Relaxed structures from a DFT study of the intrinsic stacking fault on (111) in a random fcc Au0.917Pt0.083 alloy

They can include metastable forms and reference structures, such as a clean host or a free molecule. Learned potentials proposed many of the starting structures, and made any amorphous part.

The alloy (Au66Pt6), relaxed in r2SCAN:
72
Lattice="8.712 -5.0299 0 0 10.0597 0 -1.452 0.8383 14.2773" pbc="T T T"
Au 1.483 -0.815 1.219
Au 4.34 -0.83 1.215
Au 7.261 -0.826 1.192
Au 0.025 1.677 1.176
Pt 2.916 1.657 1.202
Au 5.782 1.69 1.17
Au 1.453 4.169 1.204
Au 4.324 4.152 1.183
Au 7.27 4.202 1.196
Au -0.003 6.71 1.193
Au 2.905 6.679 1.185
Au 5.804 6.701 1.191
Au 4.357 -2.489 3.583
Au 7.274 -2.517 3.569
Pt 2.903 0.003 3.573
Au 5.805 -0.001 3.577
Au 1.475 2.482 3.563
Au 4.322 2.493 3.566
Au 7.226 2.521 3.574
Au 0.01 5.042 3.588
Au 2.891 5.047 3.602
Au 5.786 5.035 3.575
Au 1.452 7.558 3.583
Au 0.003 10.045 3.584
Au 7.275 -4.193 5.941
Au 1.469 0.834 5.929
Au 4.344 0.822 5.923
Au 0.029 3.373 5.94
Pt 1.435 5.891 5.942
Au 2.891 8.38 5.929
Au 5.832 -1.686 5.968
Au 7.264 0.837 5.955
Au 2.896 3.396 5.976
Au 5.772 3.359 5.953
Au 4.339 5.872 5.961
Au -0.014 8.36 5.964
Au 1.453 -0.833 8.32
Au 4.352 -0.835 8.315
Au 7.263 -0.84 8.338
Au 0.013 1.673 8.311
Au 2.909 1.707 8.318
Au 5.779 1.696 8.312
Au 1.459 4.216 8.321
Pt 4.361 4.198 8.332
Au 7.243 4.182 8.32
Au 0.006 6.692 8.318
Au 2.91 6.695 8.295
Au 5.807 6.687 8.321
Au 7.277 -2.495 10.703
Au 0.011 0.002 10.698
Au 2.901 -0.001 10.688
Au 5.822 0.009 10.689
Au 1.449 2.543 10.7
Au 4.348 2.535 10.693
Au 7.283 2.491 10.688
Pt -0.006 5.028 10.671
Au 2.904 5.016 10.682
Au 5.814 5.028 10.674
Au 1.45 7.518 10.688
Au 4.353 7.545 10.689
Au 1.457 5.85 13.038
Au 2.9 -1.669 13.079
Au 5.8 -1.69 13.077
Au 4.364 0.839 13.063
Au 7.293 0.823 13.06
Au 1.467 0.881 13.092
Pt 2.904 3.33 13.087
Au 5.793 3.34 13.068
Au 0.046 3.365 13.08
Au 4.332 5.827 13.075
Au 7.246 5.863 13.063
Au 0.002 8.408 13.088

The alloy (Au66Pt6), relaxed in r2SCAN:
72
Lattice="8.712 -5.0299 0 0 10.0597 0 0 -1.6766 14.273" pbc="T T T"
Pt 4.371 0.88 1.149
Au 7.257 -4.204 1.172
Au 5.777 -1.657 1.185
Au 2.932 -1.649 1.186
Au 1.467 0.846 1.177
Au 7.258 0.826 1.169
Au 0 3.343 1.179
Au 2.93 3.332 1.151
Au 5.795 3.327 1.165
Au 1.456 5.855 1.169
Au 4.345 5.89 1.193
Au 0.008 8.381 1.178
Pt 4.36 -2.551 3.58
Au 7.234 -2.515 3.564
Au 0.026 0.01 3.569
Au 2.94 -0.019 3.554
Au 5.764 -0.005 3.557
Au 8.674 0.021 3.578
Au 1.447 2.542 3.586
Au 4.331 2.506 3.575
Au 7.261 2.534 3.573
Au 2.902 5.016 3.578
Au 5.814 5.033 3.572
Au 1.486 7.532 3.566
Au 2.922 -1.679 5.936
Au 5.796 -1.69 5.93
Au 1.478 0.861 5.947
Au 4.343 5.856 5.941
Au 0.02 8.381 5.944
Au 7.281 -4.203 5.969
Au 7.23 0.845 5.959
Au 4.347 0.878 5.986
Au 5.787 3.349 5.958
Au -0.001 3.351 5.961
Pt 2.892 3.368 5.954
Au 1.444 5.843 5.968
Au 5.805 -3.354 8.318
Au 8.709 -3.352 8.344
Au 1.464 -0.843 8.313
Au 4.36 -0.81 8.326
Au 7.229 -0.821 8.319
Au 2.906 1.696 8.333
Pt 5.814 1.678 8.337
Au 8.697 1.668 8.323
Au 1.458 4.174 8.322
Au 4.364 4.174 8.305
Au 7.255 4.171 8.321
Au 2.904 6.71 8.329
Au 4.356 -2.519 10.689
Au 7.267 -2.504 10.705
Au 0.006 0.021 10.692
Au 2.895 0.022 10.709
Au 5.8 0.015 10.701
Pt 1.444 2.515 10.681
Au 4.353 2.492 10.695
Au 7.263 2.513 10.675
Au 0.023 5.011 10.688
Au 2.898 4.996 10.691
Au 5.805 5.026 10.694
Au 1.464 7.55 10.707
Au 1.458 0.855 13.047
Au 2.914 3.318 13.046
Au 7.238 -4.192 13.078
Au 5.799 -1.657 13.069
Au 2.927 -1.646 13.084
Pt 4.37 0.819 13.072
Au 7.267 0.84 13.052
Au 5.79 3.321 13.072
Au 0.018 3.351 13.053
Au 8.706 3.364 13.054
Au 1.465 5.884 13.078
Au 4.348 5.856 13.056

The alloy (Au66Pt6), relaxed in r2SCAN:
72
Lattice="8.712 -5.0299 0 0 10.0597 0 1.452 0.8383 14.2736" pbc="T T T"
Au 2.93 3.319 1.149
Au 8.712 -1.678 1.163
Au 5.788 -1.649 1.183
Au 1.441 0.842 1.158
Pt 4.363 0.836 1.15
Au 7.277 0.833 1.158
Au 5.792 3.314 1.161
Au 8.713 3.356 1.17
Au 1.474 5.869 1.167
Au 4.349 5.86 1.16
Au 7.237 5.866 1.175
Au 2.92 8.414 1.185
Pt 4.354 -0.795 3.508
Au 2.921 1.655 3.516
Au 5.789 1.659 3.53
Au 1.456 4.177 3.532
Au 7.254 4.173 3.542
Au 8.699 -3.363 3.559
Au 7.249 -0.842 3.561
Au 8.721 1.67 3.559
Au 4.359 4.215 3.574
Au 2.935 6.728 3.566
Au 5.78 6.727 3.565
Au 1.462 9.214 3.569
Au 5.775 -1.692 5.926
Au 4.363 0.823 5.921
Au 7.265 0.844 5.942
Au 1.46 0.859 5.94
Au 2.916 3.365 5.943
Au 1.468 5.873 5.947
Au 2.926 8.373 5.939
Au 8.711 -1.669 5.954
Au 5.806 3.375 5.971
Au 8.697 3.376 5.966
Pt 4.338 5.859 5.962
Au 7.229 5.857 5.955
Au 8.707 -3.369 8.321
Au 4.359 -0.831 8.331
Au 7.252 -0.837 8.319
Au 2.913 1.677 8.325
Au 5.807 1.707 8.331
Au 8.688 1.702 8.335
Au 1.446 4.199 8.347
Au 4.358 4.209 8.337
Au 2.908 6.695 8.325
Au 5.818 6.685 8.316
Au 1.446 9.216 8.321
Pt 7.264 4.194 8.351
Au 7.257 -2.518 10.697
Au 2.918 0.004 10.709
Au 5.808 -0.005 10.697
Au 8.717 0.011 10.711
Au 1.453 2.537 10.7
Au 4.349 2.541 10.719
Au 7.25 2.531 10.709
Pt 2.894 5.029 10.686
Au 5.804 5.005 10.704
Au 8.721 5.03 10.677
Au 1.481 7.527 10.697
Au 4.353 7.512 10.692
Au 4.362 5.827 13.045
Au 5.8 -1.692 13.066
Au 8.682 -1.679 13.088
Au 1.444 0.848 13.058
Au 4.376 0.866 13.087
Au 7.25 0.86 13.078
Pt 5.823 3.324 13.095
Au 2.907 3.366 13.052
Au 8.721 3.353 13.055
Au 7.246 5.827 13.068
Au 1.471 5.866 13.055
Au 2.924 8.399 13.088

The alloy (Au66Pt6), relaxed in r2SCAN:
72
Lattice="8.712 -5.0299 0 0 10.0597 0 -1.452 0.8383 14.2787" pbc="T T T"
Au 2.922 -1.653 1.193
Au 5.793 -1.644 1.181
Au 1.444 0.84 1.155
Pt 4.361 0.833 1.166
Au 7.272 0.833 1.16
Au 2.922 3.317 1.154
Au 5.787 3.32 1.168
Au 0.008 3.356 1.177
Au 1.472 5.867 1.164
Au 4.35 5.862 1.163
Au 7.242 5.868 1.17
Au -0.002 8.389 1.173
Au 5.809 -3.322 3.536
Pt 4.36 -0.825 3.507
Au 2.929 1.641 3.512
Au 0.014 1.672 3.547
Au 5.783 1.65 3.526
Au 1.483 4.195 3.544
Au 7.237 4.194 3.54
Au -0.01 6.706 3.533
Au 7.265 -0.842 3.557
Au 4.349 4.21 3.554
Au 2.911 6.718 3.56
Au 1.458 9.21 3.553
Au 4.35 -2.49 5.893
Au 7.276 -2.525 5.944
Au 2.922 0.001 5.901
Au 5.802 -0.004 5.908
Au 1.479 2.522 5.913
Au 7.256 2.499 5.912
Au 4.348 2.563 5.938
Au 0.035 5.018 5.925
Pt 2.924 5.032 5.94
Au 5.772 5.044 5.942
Au 1.45 7.512 5.943
Au -0.003 10.047 5.93
Au 5.812 -3.356 8.322
Au 4.357 -0.839 8.315
Au 7.27 -0.814 8.331
Au 0.01 1.674 8.332
Au 2.895 1.683 8.328
Au 5.769 1.711 8.321
Au 1.466 4.21 8.326
Pt 4.325 4.2 8.319
Au 7.227 4.187 8.317
Au -0.017 6.702 8.339
Au 2.936 6.675 8.308
Au 1.452 9.21 8.316
Au 4.352 -2.512 10.709
Au 7.257 -2.489 10.705
Au 0.009 0.003 10.715
Au 2.901 -0.005 10.705
Au 5.812 0.017 10.709
Au 1.443 2.536 10.732
Au 4.343 2.535 10.71
Au 7.278 2.504 10.714
Pt -0.01 5.032 10.697
Au 2.892 5.001 10.715
Au 5.806 5.026 10.68
Au 1.45 7.511 10.697
Au 7.249 -4.182 13.063
Au 5.78 -1.673 13.095
Au 7.274 0.835 13.063
Au 1.473 0.864 13.1
Au 4.345 0.862 13.085
Pt 2.914 3.322 13.11
Au 0 3.368 13.057
Au 5.81 3.355 13.07
Au 1.457 5.828 13.056
Au 4.339 5.829 13.071
Au 0.017 8.401 13.094
Au 2.895 8.368 13.075

The alloy (Au66Pt6), relaxed in r2SCAN:
72
Lattice="8.712 -5.0299 0 0 10.0597 0 0 -1.6766 14.2775" pbc="T T T"
Au 7.242 -4.193 1.173
Au 2.925 -1.653 1.196
Au 5.791 -1.653 1.189
Au 1.446 0.839 1.165
Pt 4.358 0.824 1.185
Au 7.273 0.834 1.163
Au 2.922 3.316 1.167
Au 5.786 3.317 1.177
Au 0.006 3.354 1.181
Au 8.709 3.356 1.174
Au 1.466 5.868 1.175
Au 4.35 5.859 1.166
Au 5.807 -3.322 3.546
Pt 4.36 -0.829 3.529
Au 2.931 1.647 3.528
Au 5.786 1.651 3.53
Au 1.473 4.199 3.547
Au 7.241 4.193 3.539
Au 1.459 -0.846 3.555
Au 7.262 -0.842 3.556
Au 0.011 1.673 3.551
Au 8.69 1.682 3.552
Au 4.346 4.211 3.564
Au 2.91 6.728 3.552
Au 4.344 -2.511 5.905
Au 7.281 -2.523 5.939
Au 0.018 0.003 5.918
Au 2.922 0.002 5.904
Au 5.796 -0.016 5.892
Au 1.489 2.537 5.908
Au 7.231 2.519 5.92
Au 4.354 2.56 5.932
Au 0.012 5.023 5.926
Au 5.795 5.04 5.92
Pt 2.891 5.057 5.897
Au 1.443 7.532 5.928
Au 7.239 -4.224 8.303
Au 5.809 -1.679 8.308
Au 2.904 -1.644 8.313
Au 7.249 0.838 8.294
Au 1.471 0.861 8.309
Au 4.384 0.863 8.292
Au 0.01 3.332 8.324
Au 2.916 3.378 8.303
Pt 5.807 3.351 8.295
Au 8.692 3.357 8.3
Au 1.462 5.879 8.285
Au 4.342 5.853 8.27
Au 4.356 -2.544 10.691
Au 7.265 -2.515 10.713
Au 0.02 0.04 10.698
Au 2.916 0.031 10.723
Au 5.789 -0.01 10.729
Pt 1.445 2.529 10.691
Au 4.348 2.49 10.7
Au 7.258 2.531 10.669
Au 0.004 5.033 10.69
Au 2.876 5.003 10.703
Au 5.798 4.999 10.676
Au 1.459 7.558 10.707
Au 7.23 -4.197 13.094
Au 2.927 -1.655 13.1
Au 5.794 -1.665 13.106
Au 1.454 0.849 13.065
Pt 4.365 0.802 13.128
Au 7.26 0.841 13.065
Au 2.906 3.306 13.068
Au 5.789 3.307 13.076
Au 0.013 3.352 13.065
Au 8.705 3.363 13.071
Au 4.352 5.845 13.067
Au 1.469 5.883 13.099

The alloy (Au66Pt6), relaxed in r2SCAN:
72
Lattice="8.712 -5.0299 0 0 10.0597 0 1.452 0.8383 14.2771" pbc="T T T"
Au 8.721 -1.671 1.187
Au 5.795 -1.648 1.189
Au 1.45 0.837 1.174
Pt 4.355 0.831 1.194
Au 7.267 0.841 1.169
Au 2.917 3.317 1.17
Au 5.781 3.325 1.183
Au 8.708 3.355 1.179
Au 1.461 5.871 1.18
Au 4.355 5.865 1.186
Au 7.245 5.873 1.173
Au 2.924 8.407 1.197
Pt 4.359 -0.826 3.526
Au 2.927 1.649 3.535
Au 5.782 1.655 3.538
Au 7.237 4.195 3.545
Au 8.723 -3.355 3.551
Au 7.26 -0.839 3.556
Au 8.688 1.684 3.559
Au 1.473 4.2 3.553
Au 4.343 4.212 3.577
Au 2.905 6.726 3.561
Au 5.809 6.738 3.557
Au 1.459 9.208 3.561
Au 7.286 -2.524 5.946
Au 2.924 -0.005 5.899
Au 5.795 -0.017 5.895
Au 8.72 -0.006 5.927
Au 1.484 2.536 5.915
Au 7.227 2.519 5.927
Au 4.349 2.557 5.947
Au 5.794 5.035 5.936
Au 8.722 5.025 5.911
Pt 2.89 5.052 5.914
Au 1.44 7.521 5.947
Au 4.345 7.547 5.9
Au 5.805 -1.671 8.291
Au 8.717 -1.682 8.317
Au 1.458 0.828 8.267
Au 4.363 0.87 8.294
Au 7.232 0.85 8.281
Au 8.685 3.342 8.303
Au 2.918 3.379 8.298
Pt 5.811 3.357 8.301
Au 1.46 5.848 8.292
Au 7.257 5.843 8.303
Au 4.359 5.862 8.264
Au 2.906 8.391 8.3
Au 8.71 -3.345 10.685
Au 4.353 -0.812 10.684
Au 7.284 -0.818 10.689
Au 8.747 1.629 10.667
Au 2.871 1.683 10.666
Au 5.81 1.71 10.683
Pt 1.469 4.175 10.664
Au 4.373 4.183 10.675
Au 7.232 4.177 10.686
Au 2.915 6.674 10.676
Au 5.801 6.737 10.664
Au 1.44 9.208 10.675
Au 2.899 3.365 13.042
Au 5.817 -1.692 13.072
Au 8.716 -1.663 13.074
Au 1.458 0.826 13.077
Au 4.371 0.868 13.09
Au 7.225 0.871 13.097
Pt 5.803 3.324 13.116
Au 8.701 3.347 13.057
Au 4.385 5.835 13.078
Au 7.255 5.831 13.069
Au 1.453 5.855 13.055
Au 2.923 8.378 13.081

The alloy (Au66Pt6), relaxed in r2SCAN:
72
Lattice="8.7121 -5.0299 0 0 10.0598 0 -1.452 0.8383 14.2719" pbc="T T T"
Au 4.374 -0.835 1.217
Au 7.251 -0.793 1.215
Au -0.006 1.697 1.195
Au 2.883 1.667 1.198
Au 5.823 1.661 1.213
Au 1.447 4.233 1.18
Au 4.339 4.182 1.193
Au 7.273 4.175 1.192
Pt 0.006 6.736 1.202
Au 2.902 6.69 1.175
Au 5.816 6.698 1.19
Au 1.457 9.213 1.194
Au 4.359 -2.51 3.575
Au 7.233 -2.48 3.584
Au 0.004 0.019 3.58
Au 2.919 0.008 3.591
Pt 5.781 0.004 3.612
Au 1.431 2.539 3.576
Au 4.367 2.486 3.581
Au 7.272 2.496 3.574
Au -0.023 5.045 3.567
Au 2.913 5.016 3.585
Au 5.815 5.016 3.569
Au 1.454 7.541 3.558
Au 2.9 -1.666 5.949
Pt 4.354 0.837 5.926
Au 7.233 0.822 5.942
Au 5.802 3.34 5.947
Au 1.46 5.864 5.936
Au 4.364 5.871 5.947
Au 7.26 5.866 5.938
Au 5.797 -1.64 5.959
Au 1.467 0.838 5.952
Au 2.916 3.326 5.958
Au -0.009 3.367 5.965
Au 0.004 8.38 5.955
Au 5.815 -3.317 8.308
Au 4.364 -0.825 8.308
Pt 7.274 -0.836 8.333
Au 2.924 1.649 8.308
Au -0.009 1.686 8.309
Au 5.811 1.657 8.289
Au 1.44 4.178 8.328
Au 4.351 4.201 8.337
Au 7.252 4.2 8.32
Au -0.017 6.68 8.307
Au 2.897 6.698 8.316
Au 1.449 9.208 8.349
Au 4.347 -2.491 10.682
Au 7.273 -2.504 10.673
Au 0.022 -0.007 10.7
Pt 2.916 -0.02 10.674
Au 5.81 -0.003 10.673
Au 1.485 2.468 10.682
Au 4.351 2.494 10.692
Au 7.239 2.529 10.678
Au -0.005 5.031 10.691
Au 2.887 5.029 10.704
Au 5.799 5.044 10.696
Au 1.445 7.543 10.705
Au 4.343 0.814 13.045
Au 7.269 -4.172 13.058
Au 5.829 -1.669 13.078
Au 1.473 0.818 13.064
Au 7.271 0.845 13.087
Au 5.811 3.343 13.094
Au 0.034 3.374 13.063
Au 2.909 3.373 13.089
Pt 1.461 5.863 13.051
Au 4.339 5.882 13.073
Au -0.023 8.348 13.09
Au 2.888 8.377 13.061

The alloy (Au66Pt6), relaxed in r2SCAN:
72
Lattice="8.7121 -5.0299 0 0 10.0598 0 0 -1.6766 14.2796" pbc="T T T"
Pt 1.449 5.859 1.148
Au 4.3 5.875 1.142
Au 7.263 -4.178 1.196
Au 2.908 -1.684 1.184
Au 5.821 -1.689 1.187
Au 8.697 -1.684 1.201
Au 1.477 0.832 1.152
Au 4.375 0.842 1.175
Au 7.278 0.849 1.159
Au 2.874 3.39 1.155
Au 5.812 3.367 1.181
Au 0.015 8.37 1.168
Au 2.898 5.043 3.547
Au 1.452 7.529 3.549
Au 8.691 -5.009 3.575
Au 4.403 -2.506 3.585
Pt 7.252 -2.502 3.604
Au 2.887 0.001 3.578
Au 5.832 -0.027 3.581
Au 1.426 2.501 3.572
Au 4.342 2.511 3.562
Au 7.248 2.514 3.569
Au 0.019 5.03 3.556
Au 5.809 5.048 3.567
Au 2.922 -1.687 5.948
Pt 5.811 -1.676 5.943
Au 8.689 -1.687 5.946
Au 2.913 3.351 5.938
Au 5.816 3.355 5.95
Au 0.007 8.377 5.935
Au 7.256 -4.153 5.966
Au 1.445 0.842 5.978
Au 4.369 0.813 5.96
Au 7.25 0.826 5.96
Au 1.459 5.859 5.962
Au 4.36 5.878 5.959
Au 5.821 -3.338 8.322
Au 4.375 -0.868 8.311
Au 7.268 -0.856 8.3
Au 1.443 -0.833 8.318
Pt 0.017 1.677 8.34
Au 2.894 1.663 8.332
Au 5.799 1.688 8.348
Au 8.706 1.684 8.321
Au 1.436 4.164 8.319
Au 4.351 4.182 8.321
Au 7.27 4.228 8.311
Au 2.905 6.692 8.355
Pt 4.368 -2.531 10.688
Au 7.268 -2.511 10.685
Au 0.011 0.01 10.682
Au 2.934 -0.046 10.68
Au 5.794 -0.02 10.691
Au 8.691 0.017 10.688
Au 1.451 2.515 10.699
Au 4.332 2.523 10.724
Au 7.248 2.537 10.694
Au 2.902 5.028 10.712
Au 5.8 5.056 10.684
Au 1.471 7.532 10.708
Au 5.81 -1.685 13.049
Au 7.277 -4.194 13.073
Au 2.925 -1.688 13.055
Au 1.47 0.842 13.052
Au 7.24 0.848 13.057
Au 4.339 0.871 13.082
Au 0.021 3.348 13.084
Pt 2.878 3.364 13.062
Au 5.78 3.375 13.079
Au 8.711 3.352 13.062
Au 1.45 5.838 13.085
Au 4.357 5.876 13.051

The alloy (Au66Pt6), relaxed in r2SCAN:
72
Lattice="8.7121 -5.0299 0 0 10.0598 0 1.452 0.8383 14.277" pbc="T T T"
Pt 1.468 5.87 1.139
Au 4.328 5.874 1.146
Au 5.815 -1.674 1.173
Au 8.697 -1.666 1.19
Au 1.449 0.845 1.157
Au 7.277 0.815 1.17
Au 4.353 0.854 1.158
Au 5.814 3.339 1.185
Au 8.729 3.32 1.174
Au 2.886 3.395 1.153
Au 7.258 5.845 1.159
Au 2.901 8.389 1.167
Au 4.348 -0.841 3.546
Au 8.709 1.627 3.54
Au 2.909 1.699 3.539
Au 1.443 4.202 3.524
Au 7.268 4.196 3.549
Au 2.872 6.698 3.53
Au 5.798 6.723 3.538
Au 8.686 -3.312 3.56
Pt 7.236 -0.837 3.571
Au 5.837 1.638 3.566
Au 4.376 4.182 3.558
Au 1.443 9.242 3.557
Au 5.835 -1.646 5.937
Au 1.442 0.825 5.934
Pt 7.246 0.829 5.928
Au 8.693 3.313 5.935
Au 4.372 5.875 5.93
Au 7.267 5.856 5.95
Au 8.703 -1.627 5.953
Au 4.35 0.839 5.954
Au 5.81 3.32 5.959
Au 2.872 3.366 5.956
Au 1.449 5.859 5.96
Au 2.921 8.373 5.953
Au 8.723 -3.319 8.319
Au 7.277 -0.818 8.327
Au 2.895 1.687 8.319
Au 5.824 1.654 8.327
Au 8.719 1.663 8.302
Au 4.341 4.182 8.329
Au 7.252 4.205 8.349
Au 2.897 6.687 8.336
Au 5.805 6.704 8.319
Au 1.447 9.225 8.32
Au 4.364 -0.852 8.359
Pt 1.468 4.196 8.354
Au 7.258 -2.487 10.685
Au 2.927 -0.013 10.71
Pt 5.826 -0.011 10.695
Au 8.723 0.005 10.693
Au 1.467 2.525 10.686
Au 4.383 2.474 10.689
Au 7.25 2.498 10.695
Au 2.91 5.032 10.711
Au 5.786 5.039 10.723
Au 8.703 5.046 10.701
Au 4.361 7.545 10.725
Au 1.434 7.563 10.694
Au 5.818 -1.669 13.059
Au 8.733 -1.683 13.076
Au 1.456 0.83 13.06
Au 4.377 0.828 13.055
Au 7.266 0.835 13.053
Au 2.918 3.358 13.068
Au 5.792 3.387 13.081
Au 8.696 3.354 13.076
Au 1.477 5.867 13.085
Pt 4.339 5.882 13.079
Au 7.232 5.881 13.072
Au 2.905 8.353 13.091

The alloy (Au66Pt6), relaxed in r2SCAN:
72
Lattice="8.7121 -5.0299 0 0 10.0598 0 -1.452 0.8383 14.2754" pbc="T T T"
Pt 1.474 5.869 1.143
Au 4.334 5.87 1.145
Au 2.91 -1.669 1.186
Au 5.815 -1.672 1.189
Au 1.445 0.846 1.162
Au 7.278 0.82 1.178
Au 4.351 0.852 1.159
Au 5.816 3.333 1.195
Au -0.015 3.371 1.201
Au 2.885 3.397 1.16
Au 7.259 5.843 1.163
Au 0.025 8.357 1.168
Au 2.898 1.699 3.517
Au 1.425 4.21 3.533
Au 4.369 4.178 3.549
Au 7.279 4.179 3.542
Au 0.02 6.682 3.512
Au 2.899 6.699 3.519
Au 5.807 6.697 3.527
Au 1.462 -0.816 3.557
Au 4.38 -0.832 3.557
Pt 7.236 -0.84 3.56
Au 5.825 1.633 3.563
Au -0.024 1.703 3.553
Au 7.241 -2.479 5.921
Au 0.015 0.014 5.938
Au 2.943 -0.001 5.928
Pt 5.832 -0.037 5.925
Au 1.481 2.511 5.917
Au 4.384 2.479 5.933
Au 7.268 2.515 5.911
Au -0.048 5.018 5.919
Au 2.896 5.017 5.92
Au 5.813 5.033 5.93
Au 1.441 7.539 5.926
Au 4.336 7.539 5.915
Au 5.808 -3.335 8.318
Au 4.381 -0.813 8.319
Pt 7.24 -0.816 8.318
Au -0.033 1.705 8.305
Au 2.886 1.658 8.343
Au 5.832 1.653 8.292
Au 1.41 4.185 8.317
Au 4.339 4.181 8.331
Au 7.259 4.19 8.321
Au 0.006 6.698 8.329
Au 2.909 6.695 8.319
Au 1.474 -0.84 8.352
Au 4.347 -2.488 10.695
Au 7.268 -2.496 10.684
Au 0.02 -0.008 10.708
Pt 2.916 -0.015 10.716
Au 5.813 0.007 10.705
Au 1.467 2.48 10.703
Au 4.342 2.497 10.7
Au 7.24 2.538 10.703
Au -0.005 5.032 10.708
Au 2.877 5.036 10.721
Au 5.793 5.048 10.705
Au 1.454 7.546 10.73
Au 2.915 -1.669 13.071
Au 5.826 -1.682 13.085
Au 1.465 0.828 13.064
Au 4.36 0.836 13.061
Au 7.285 0.843 13.09
Au 0.008 3.363 13.075
Au 2.885 3.389 13.086
Au 5.79 3.354 13.08
Pt 1.432 5.88 13.079
Au 4.327 5.878 13.075
Au 7.263 5.864 13.06
Au 0.006 8.358 13.095

The alloy (Au66Pt6), relaxed in r2SCAN:
72
Lattice="8.7121 -5.0299 0 0 10.0598 0 0 -1.6766 14.2781" pbc="T T T"
Au 7.259 -4.218 1.166
Au 2.909 -1.666 1.191
Au 5.816 -1.672 1.196
Au 8.698 -1.661 1.205
Au 1.448 0.849 1.162
Au 7.278 0.817 1.184
Au 4.346 0.855 1.171
Au 5.818 3.333 1.193
Au 2.884 3.396 1.16
Pt 1.474 5.875 1.156
Au 4.337 5.872 1.153
Au 0.024 8.352 1.175
Au 5.808 -3.357 3.539
Au 2.886 1.707 3.537
Au 1.428 4.209 3.533
Au 4.368 4.184 3.547
Au 7.271 4.178 3.548
Au 0.013 6.681 3.525
Au 2.897 6.703 3.526
Au 8.687 -3.326 3.552
Au 1.456 -0.814 3.556
Au 4.373 -0.827 3.56
Pt 7.234 -0.844 3.569
Au 5.824 1.642 3.56
Au 4.35 -2.504 5.913
Au 7.247 -2.481 5.918
Au 0.001 -0.002 5.915
Au 2.922 0.004 5.926
Pt 5.806 -0.007 5.89
Au 8.681 -0.016 5.904
Au 1.448 2.527 5.928
Au 4.368 2.501 5.915
Au 7.256 2.499 5.92
Au 2.914 5.032 5.91
Au 5.81 5.037 5.932
Au 1.448 7.539 5.917
Au 7.283 -4.163 8.287
Au 2.898 -1.693 8.32
Au 5.803 -1.667 8.295
Au 4.38 0.848 8.274
Au 7.246 0.799 8.275
Au 1.455 0.852 8.309
Pt 0.008 3.334 8.295
Au 8.709 3.344 8.306
Au 2.891 3.358 8.307
Au 5.806 3.374 8.317
Au 1.419 5.826 8.286
Au 4.343 5.893 8.325
Pt 4.383 -2.522 10.702
Au 7.268 -2.499 10.688
Au 0.013 -0.022 10.701
Au 2.911 -0.028 10.684
Au 5.771 -0.007 10.7
Au 8.69 -0.005 10.672
Au 1.446 2.54 10.706
Au 4.321 2.528 10.718
Au 7.249 2.503 10.693
Au 2.931 5.04 10.727
Au 5.83 5.062 10.693
Au 1.483 7.509 10.705
Au 7.281 -4.193 13.093
Au 2.92 -1.686 13.064
Au 5.81 -1.68 13.075
Au 1.462 0.849 13.072
Au 7.249 0.83 13.078
Au 4.338 0.871 13.09
Au 0.029 3.354 13.101
Pt 2.893 3.369 13.1
Au 5.783 3.359 13.077
Au 1.46 5.834 13.097
Au 4.369 5.876 13.081
Au 0.006 8.365 13.078

The alloy (Au66Pt6), relaxed in r2SCAN:
72
Lattice="8.7121 -5.0299 0 0 10.0598 0 1.452 0.8383 14.2751" pbc="T T T"
Au 5.815 -1.671 1.198
Au 8.693 -1.656 1.215
Au 7.288 0.819 1.201
Au 1.441 0.852 1.169
Au 4.34 0.854 1.174
Au 5.819 3.329 1.198
Au 8.744 3.321 1.173
Au 2.886 3.391 1.172
Au 7.255 5.845 1.172
Pt 1.481 5.876 1.166
Au 4.342 5.869 1.159
Au 2.914 8.393 1.196
Au 2.886 1.705 3.545
Au 8.733 1.653 3.534
Au 1.428 4.209 3.54
Au 7.275 4.177 3.55
Au 2.904 6.703 3.533
Au 5.807 6.703 3.546
Au 8.685 -3.325 3.561
Au 4.373 -0.83 3.566
Pt 7.231 -0.84 3.585
Au 5.821 1.64 3.565
Au 4.371 4.177 3.555
Au 1.457 9.244 3.557
Au 7.242 -2.481 5.929
Au 2.918 0.001 5.925
Pt 5.801 -0.005 5.905
Au 8.682 -0.015 5.912
Au 1.446 2.527 5.934
Au 4.369 2.489 5.935
Au 7.258 2.499 5.918
Au 2.911 5.025 5.907
Au 5.815 5.03 5.927
Au 8.713 5.027 5.918
Au 1.452 7.539 5.928
Au 4.349 7.554 5.927
Au 5.809 -1.668 8.291
Pt 8.718 -1.68 8.286
Au 4.373 0.812 8.281
Au 7.264 0.817 8.264
Au 1.439 0.855 8.287
Au 2.894 3.345 8.307
Au 5.807 3.359 8.31
Au 8.705 3.358 8.299
Au 1.434 5.842 8.284
Au 4.344 5.857 8.29
Au 7.26 5.906 8.289
Au 2.893 8.374 8.319
Au 8.708 -3.339 10.66
Pt 4.358 -0.828 10.66
Au 7.247 -0.846 10.65
Au 2.933 1.657 10.669
Au 5.812 1.661 10.673
Au 8.716 1.679 10.679
Au 1.422 4.183 10.664
Au 4.353 4.209 10.702
Au 7.275 4.199 10.674
Au 2.916 6.709 10.696
Au 5.767 6.719 10.69
Au 1.485 9.225 10.692
Au 5.814 -1.661 13.054
Au 8.712 -1.668 13.077
Au 1.432 0.836 13.069
Au 4.354 0.82 13.053
Au 7.281 0.85 13.081
Au 8.713 3.349 13.08
Au 2.898 3.357 13.07
Au 5.791 3.37 13.075
Au 1.504 5.873 13.093
Pt 4.354 5.866 13.101
Au 7.229 5.869 13.062
Au 2.952 8.359 13.078
